Relaxed structures: Pm-3m KZnF3(100) on Fd-3m ZnCr2O4(100)

2 cells of KZnF3(100) on 1 of ZnCr2O4(100), with [01-1] along [011]; the film is strained by +3.4% and +2.2% in the plane and −1.7% along its normal. The learned potential PET-MAD placed the film on the substrate, for up to three pairs of terminations. DFT then relaxed up to 6 Å on each side of the interface, with the rest of the substrate held and the rest of the film rigid, and the same atoms of each slab alone.

The interface (18 Cr, 30 F, 10 K, 36 O and 19 Zn atoms), relaxed in r2SCAN+rVV10:
113
Lattice="5.8641 0 0 -0.0701 5.8637 0 0 0 51.84" pbc="T T F"
O 0.386 0.128 6.543
O 2.293 2.94 6.94
Cr 1.266 1.533 7.013
Zn -0.014 4.917 8.02
Cr 2.898 3.001 8.748
O 4.161 1.53 8.873
O 1.526 1.418 8.951
O 4.214 4.498 8.976
O 1.581 4.51 9.104
Cr 2.959 0.134 9.189
Zn 5.731 1.479 10.03
O 2.897 3.095 10.913
Cr 1.427 4.387 11.07
Cr 4.345 4.372 11.071
O 2.903 5.741 11.068
O 5.818 3.069 11.163
O 5.789 5.723 11.161
Zn 2.915 1.546 12.112
O 1.291 4.415 13.054
O 4.468 4.38 13.054
Cr 0 0 13.153
Cr -0.035 2.932 13.153
O 4.503 1.449 13.252
O 1.326 1.483 13.252
Zn 2.88 4.398 14.196
O 5.845 0.122 15.139
O -0.016 2.809 15.139
Cr 1.448 1.466 15.239
Cr 4.381 1.466 15.239
O 2.913 0.122 15.338
O 2.916 2.809 15.338
Zn -0.052 4.398 16.281
O 1.571 1.449 17.225
O 4.258 1.483 17.225
Cr 2.932 0 17.324
Cr 2.897 2.932 17.324
O 1.536 4.38 17.424
O 4.223 4.415 17.424
Zn -0.018 1.466 18.367
O 2.878 3.054 19.311
O 2.881 5.741 19.311
Cr 1.413 4.398 19.41
Cr 4.346 4.398 19.41
O 5.81 3.054 19.509
O -0.051 5.741 19.509
Zn 2.859 1.466 20.449
O 1.28 4.427 21.395
O 4.46 4.388 21.392
Cr 5.857 0.005 21.489
Cr -0.029 2.94 21.496
O 1.308 1.483 21.624
O 4.49 1.466 21.56
Zn 2.862 4.493 22.559
O 5.796 2.811 23.443
O 5.769 0.159 23.483
Cr 4.293 1.485 23.455
O 2.924 0.218 23.642
Cr 1.42 1.464 23.666
O 2.878 2.866 23.703
Zn 5.557 4.407 24.518
O 1.407 1.763 25.581
Cr 2.628 3.215 25.608
F 1.328 4.553 25.639
O 4.352 3.895 25.883
Zn 1.322 1.248 27.369
Zn 4.139 4.737 27.52
F 2.532 3.098 27.588
F 5.607 0.209 27.789
F 2.78 0.105 27.98
F 1.114 1.751 29.396
F 4.336 4.268 29.429
K 1.211 4.461 29.53
K 4.177 1.636 29.552
F 2.741 0.106 31.341
F 5.664 0.11 31.396
Zn 1.241 1.583 31.373
F 2.7 3.048 31.421
Zn 4.162 4.503 31.401
F 5.637 3.041 31.511
F 1.255 1.575 33.371
K 4.187 1.575 33.371
K 1.22 4.507 33.371
F 4.152 4.507 33.371
F 2.739 0.109 35.355
F 5.671 0.109 35.355
Zn 1.255 1.575 35.355
F 2.704 3.041 35.355
F 5.636 3.041 35.355
Zn 4.152 4.507 35.355
F 1.255 1.575 37.338
K 4.187 1.575 37.338
K 1.22 4.507 37.338
F 4.152 4.507 37.338
F 2.739 0.109 39.321
F 5.671 0.109 39.321
Zn 1.255 1.575 39.321
F 2.704 3.041 39.321
F 5.636 3.041 39.321
Zn 4.152 4.507 39.321
F 1.256 1.576 41.3
K 4.185 1.573 41.253
K 1.218 4.505 41.253
F 4.153 4.508 41.3
F 2.737 0.112 43.239
F 5.67 0.108 43.237
F 2.703 3.039 43.237
F 5.634 3.044 43.239
Zn 1.253 1.575 43.296
Zn 4.15 4.506 43.296
K 4.189 1.577 45.038
K 1.221 4.509 45.038
F 1.252 1.577 45.247
F 4.149 4.509 45.247

The strained slab of Pm-3m KZnF3(100) alone (30 F, 10 K and 10 Zn atoms), relaxed in r2SCAN+rVV10:
50
Lattice="5.8641 0 0 -0.0701 5.8637 0 0 0 32" pbc="T T F"
F 5.595 0.043 7.068
F 2.655 0.202 7.093
F 5.719 2.969 7.091
F 2.779 3.128 7.068
Zn 1.255 1.585 7.154
Zn 4.154 4.515 7.152
K 4.187 1.584 9.044
K 1.222 4.518 9.043
F 1.254 1.585 9.113
F 4.153 4.516 9.109
F 2.741 0.118 11.075
F 5.672 0.117 11.075
Zn 1.256 1.585 11.089
F 5.635 3.05 11.076
F 2.704 3.051 11.075
Zn 4.153 4.516 11.089
F 1.256 1.584 13.059
K 4.188 1.584 13.059
K 1.221 4.516 13.059
F 4.153 4.516 13.059
F 2.74 0.118 15.043
F 5.672 0.118 15.043
Zn 1.256 1.584 15.043
F 2.704 3.05 15.043
F 5.637 3.05 15.043
Zn 4.153 4.516 15.043
F 1.256 1.584 17.026
K 4.188 1.584 17.026
K 1.221 4.516 17.026
F 4.153 4.516 17.026
F 2.74 0.118 19.009
F 5.672 0.118 19.009
Zn 1.256 1.584 19.009
F 2.704 3.05 19.009
F 5.637 3.05 19.009
Zn 4.153 4.516 19.009
K 4.186 1.582 20.941
K 1.219 4.513 20.941
F 1.257 1.584 20.988
F 4.154 4.516 20.988
F 2.738 0.121 22.927
F 5.671 0.116 22.925
F 2.704 3.048 22.925
F 5.635 3.052 22.927
Zn 1.254 1.583 22.984
Zn 4.151 4.515 22.984
K 4.189 1.586 24.726
K 1.222 4.518 24.726
F 1.253 1.585 24.935
F 4.15 4.517 24.935

The interface (18 Cr, 30 F, 10 K, 36 O and 19 Zn atoms), relaxed in r2SCAN+rVV10:
113
Lattice="5.8641 0 0 -0.0701 5.8637 0 0 0 51.84" pbc="T T F"
O 5.64 0.025 6.709
O 0.963 3.127 6.805
Cr 0.5 1.507 7.113
Zn 0.007 4.417 7.804
O 1.57 1.398 8.867
O 4.154 1.536 8.886
Cr 2.834 2.919 9.038
O 4.186 4.396 9.025
Cr 2.992 0.053 9.109
O 1.605 4.446 9.127
Zn 5.77 1.459 10.041
O 2.878 3.068 11.008
O 2.906 5.735 11.042
Cr 1.419 4.415 11.097
Cr 4.354 4.374 11.076
O 5.822 3.061 11.177
O -0.068 5.73 11.181
Zn 2.916 1.482 12.155
O 1.291 4.415 13.075
O 4.468 4.38 13.075
Cr 0 0 13.174
Cr -0.035 2.932 13.174
O 4.503 1.449 13.274
O 1.326 1.483 13.274
Zn 2.88 4.398 14.217
O 5.845 0.122 15.161
O -0.016 2.809 15.161
Cr 1.448 1.466 15.26
Cr 4.381 1.466 15.26
O 2.913 0.122 15.359
O 2.916 2.809 15.359
Zn -0.052 4.398 16.303
O 1.571 1.449 17.246
O 4.258 1.483 17.246
Cr 2.932 0 17.346
Cr 2.897 2.932 17.346
O 1.536 4.38 17.445
O 4.223 4.415 17.445
Zn -0.018 1.466 18.388
O 2.878 3.054 19.332
O 2.881 5.741 19.332
Cr 1.413 4.398 19.431
Cr 4.346 4.398 19.431
O 5.81 3.054 19.53
O -0.051 5.741 19.53
Zn 2.932 1.47 20.494
O 4.483 4.422 21.4
O 1.285 4.468 21.41
Cr 5.853 0.06 21.51
Cr -0.025 2.968 21.499
O 1.329 1.523 21.614
O 4.509 1.508 21.631
Zn 2.901 4.584 22.537
O 0.007 2.883 23.444
O 5.826 0.251 23.502
O 2.948 0.289 23.619
Cr 1.495 1.525 23.578
Cr 4.356 1.599 23.66
O 2.872 2.953 23.661
Zn 0.226 4.49 24.382
F 1.525 1.764 25.589
O 4.332 2.103 25.593
Cr 2.78 3.19 25.588
O 1.501 4.589 25.696
Zn 4.984 2.308 27.323
Zn 1.357 5.19 27.424
F 3.154 3.654 27.461
F 0.249 0.806 27.832
F 0.152 3.752 28.069
F 4.375 2.122 29.308
F 1.959 5.45 29.283
K 1.773 2.34 29.472
K 4.527 5.282 29.481
F 0.215 3.846 31.219
F 0.259 0.905 31.276
Zn 4.624 2.358 31.259
F 3.145 3.84 31.314
Zn 1.669 5.316 31.273
F 3.17 0.906 31.426
K 1.697 2.376 33.254
F 4.629 2.376 33.254
F 1.662 5.308 33.254
K 4.594 5.308 33.254
F 0.248 0.91 35.237
F 3.18 0.91 35.237
Zn 4.629 2.376 35.237
F 0.213 3.842 35.237
F 3.145 3.842 35.237
Zn 1.662 5.308 35.237
K 1.697 2.376 37.22
F 4.629 2.376 37.22
F 1.662 5.308 37.22
K 4.594 5.308 37.22
F 0.248 0.91 39.203
F 3.18 0.91 39.203
Zn 4.629 2.376 39.203
F 0.213 3.842 39.203
F 3.145 3.842 39.203
Zn 1.662 5.308 39.203
K 1.695 2.374 41.135
K 4.592 5.306 41.135
F 4.63 2.377 41.182
F 1.662 5.309 41.182
F 0.247 0.913 43.121
F 3.18 0.909 43.12
F 0.213 3.841 43.12
F 3.144 3.845 43.121
Zn 4.626 2.376 43.178
Zn 1.659 5.308 43.178
K 1.698 2.378 44.92
K 4.595 5.31 44.92
F 4.626 2.378 45.13
F 1.659 5.31 45.13

The interface (18 Cr, 30 F, 10 K, 36 O and 19 Zn atoms), relaxed in r2SCAN+rVV10:
113
Lattice="5.8641 0 0 -0.0701 5.8637 0 0 0 53.76" pbc="T T F"
O 0.386 0.128 7.354
Cr 1.266 1.533 7.824
O 2.293 2.94 7.75
Zn -0.014 4.917 8.83
Cr 2.898 3.001 9.559
O 4.161 1.53 9.683
O 1.526 1.418 9.762
O 4.214 4.498 9.787
O 1.581 4.51 9.914
Cr 2.959 0.134 10
Zn 5.731 1.479 10.841
O 2.897 3.095 11.724
Cr 1.427 4.387 11.881
Cr 4.345 4.372 11.881
O 2.903 5.741 11.879
O 5.818 3.069 11.973
O 5.789 5.723 11.971
Zn 2.915 1.546 12.922
O 1.291 4.415 13.864
O 4.468 4.38 13.864
Cr 0 0 13.963
Cr -0.035 2.932 13.963
O 4.503 1.449 14.063
O 1.326 1.483 14.063
Zn 2.88 4.398 15.006
O 5.845 0.122 15.95
O -0.016 2.809 15.95
Cr 1.448 1.466 16.049
Cr 4.381 1.466 16.049
O 2.913 0.122 16.148
O 2.916 2.809 16.148
Zn -0.052 4.398 17.092
O 1.571 1.449 18.035
O 4.258 1.483 18.035
Cr 2.932 0 18.135
Cr 2.897 2.932 18.135
O 1.536 4.38 18.234
O 4.223 4.415 18.234
Zn -0.018 1.466 19.177
O 2.878 3.054 20.121
O 2.881 5.741 20.121
Cr 1.413 4.398 20.22
Cr 4.346 4.398 20.22
O 5.81 3.054 20.32
O -0.051 5.741 20.32
Zn 2.878 1.464 21.257
O 1.292 4.415 22.199
O 4.474 4.377 22.208
Cr -0.016 2.927 22.305
Cr -0.058 5.858 22.297
O 4.51 1.448 22.374
O 1.32 1.471 22.412
Zn 2.86 4.464 23.364
O 5.811 0.134 24.305
Cr 4.329 1.476 24.268
O -0.022 2.809 24.26
O 2.962 0.18 24.453
Cr 1.477 1.457 24.467
O 2.928 2.838 24.508
Zn 5.339 4.423 25.262
O 1.58 1.658 26.366
Cr 2.809 2.941 26.488
O 4.373 3.798 26.683
F 2.723 2.824 28.439
F 0.097 5.639 28.536
K 0.016 2.648 28.613
K 2.885 5.699 28.576
F 4.393 1.268 30.407
Zn -0.004 5.625 30.436
F 1.533 1.264 30.532
Zn 2.942 2.725 30.492
F 4.375 4.157 30.453
F 1.492 4.159 30.556
F -0.047 5.65 32.421
K 0.025 2.697 32.463
F 3.009 2.694 32.468
K 2.937 5.64 32.46
F 1.518 1.237 34.42
F 4.45 1.237 34.42
Zn 2.966 2.703 34.42
F 1.482 4.169 34.42
F 4.415 4.169 34.42
Zn -0.001 5.635 34.42
K 0.034 2.703 36.403
F 2.966 2.703 36.403
F -0.001 5.635 36.403
K 2.931 5.635 36.403
F 1.518 1.237 38.387
F 4.45 1.237 38.387
Zn 2.966 2.703 38.387
F 1.482 4.169 38.387
F 4.415 4.169 38.387
Zn -0.001 5.635 38.387
K 0.034 2.703 40.37
F 2.966 2.703 40.37
F -0.001 5.635 40.37
K 2.931 5.635 40.37
F 1.517 1.236 42.345
F 4.447 1.241 42.345
Zn 2.963 2.703 42.343
F 1.48 4.173 42.345
F 4.414 4.168 42.345
Zn -0.004 5.635 42.343
F 2.966 2.704 44.317
F -0.001 5.636 44.317
K 0.031 2.703 44.384
K 2.928 5.635 44.384
F 1.512 1.238 46.341
F 4.449 1.241 46.319
Zn 2.963 2.702 46.279
F 1.482 4.173 46.319
F 4.409 4.17 46.341
Zn -0.004 5.634 46.279

The strained slab of Pm-3m KZnF3(100) alone (30 F, 10 K and 10 Zn atoms), relaxed in r2SCAN+rVV10:
50
Lattice="5.8641 0 0 -0.0701 5.8637 0 0 0 32" pbc="T T F"
F 3.017 2.672 7.078
F 0.05 5.604 7.078
K 0.087 2.672 7.287
K 2.984 5.604 7.287
Zn 3.018 2.67 9.028
Zn 0.05 5.601 9.028
F 1.572 1.204 9.085
F 4.502 1.206 9.083
F 1.535 4.138 9.083
F 4.469 4.136 9.085
F 3.019 2.67 11.023
F 0.052 5.602 11.023
K 0.088 2.671 11.07
K 2.985 5.603 11.07
F 1.571 1.205 13.002
F 4.503 1.205 13.002
Zn 3.019 2.671 13.002
F 1.536 4.136 13.002
F 4.468 4.136 13.002
Zn 0.052 5.603 13.002
K 0.087 2.671 14.985
F 3.019 2.671 14.985
F 0.052 5.603 14.985
K 2.984 5.603 14.985
F 1.571 1.205 16.968
F 4.503 1.205 16.968
Zn 3.019 2.671 16.968
F 1.536 4.136 16.968
F 4.468 4.136 16.968
Zn 0.052 5.603 16.968
K 0.087 2.671 18.952
F 3.019 2.671 18.952
F 0.052 5.603 18.952
K 2.984 5.603 18.952
F 1.57 1.204 20.927
F 4.5 1.208 20.927
Zn 3.017 2.67 20.924
F 1.533 4.14 20.927
F 4.467 4.135 20.927
Zn 0.05 5.602 20.924
F 3.019 2.671 22.898
F 0.052 5.603 22.898
K 0.084 2.671 22.965
K 2.981 5.602 22.965
F 1.566 1.206 24.922
F 4.503 1.208 24.9
Zn 3.017 2.669 24.861
F 1.535 4.14 24.9
F 4.463 4.137 24.922
Zn 0.049 5.601 24.861
